Relaxed point defects in Cu (Fm-3m)

Each is one defect in a periodic cell, named by the atoms that it adds and removes. Nearby atoms may have rearranged, and its site needn't be the most stable one. Unless it was free, the lattice is the bulk crystal's, which may come from another functional.

One Cu vacancy (Cu63), relaxed in PBEsol:
63
Lattice="7.1265 0 -7.1265 -7.1265 -7.1265 0 0 7.1265 -7.1265" pbc="T T T"
Cu -1.778 -1.778 -10.694
Cu 1.778 -1.778 -10.694
Cu 0 0 -10.697
Cu -1.778 1.778 -10.694
Cu 1.778 1.778 -10.694
Cu 3.563 3.563 -10.69
Cu -1.778 -3.567 -8.905
Cu 1.778 -3.567 -8.905
Cu -3.567 -1.778 -8.905
Cu 0 -1.78 -8.906
Cu 3.567 -1.778 -8.905
Cu -1.78 0 -8.906
Cu 1.78 0 -8.906
Cu -3.567 1.778 -8.905
Cu 0 1.78 -8.906
Cu 3.567 1.778 -8.905
Cu -1.778 3.567 -8.905
Cu 1.778 3.567 -8.905
Cu 0 -3.571 -7.126
Cu -1.78 -1.78 -7.126
Cu 1.78 -1.78 -7.126
Cu -3.571 0 -7.126
Cu 0 0 -7.126
Cu 3.571 0 -7.126
Cu -1.78 1.78 -7.126
Cu 1.78 1.78 -7.126
Cu 5.363 1.764 -7.126
Cu 0 3.571 -7.126
Cu 3.563 3.563 -7.126
Cu 1.764 5.363 -7.126
Cu 0 -5.363 -5.363
Cu -5.363 0 -5.363
Cu 5.363 0 -5.363
Cu 0 5.363 -5.363
Cu -1.778 -3.567 -5.348
Cu 1.778 -3.567 -5.348
Cu -3.567 -1.778 -5.348
Cu 0 -1.78 -5.347
Cu 3.567 -1.778 -5.348
Cu -1.78 0 -5.347
Cu 1.78 0 -5.347
Cu -3.567 1.778 -5.348
Cu 0 1.78 -5.347
Cu 3.567 1.778 -5.348
Cu -1.778 3.567 -5.348
Cu 1.778 3.567 -5.348
Cu -3.563 -3.563 -3.563
Cu 0 -3.563 -3.563
Cu -1.778 -1.778 -3.559
Cu 1.778 -1.778 -3.559
Cu -3.563 0 -3.563
Cu 0 0 -3.556
Cu 3.563 0 -3.563
Cu -1.778 1.778 -3.559
Cu 1.778 1.778 -3.559
Cu 0 3.563 -3.563
Cu 0 -1.764 -1.764
Cu -1.764 0 -1.764
Cu 1.764 0 -1.764
Cu 0 1.764 -1.764
Cu -5.363 -5.363 0
Cu -3.563 -3.563 0
Cu -1.764 -1.764 0
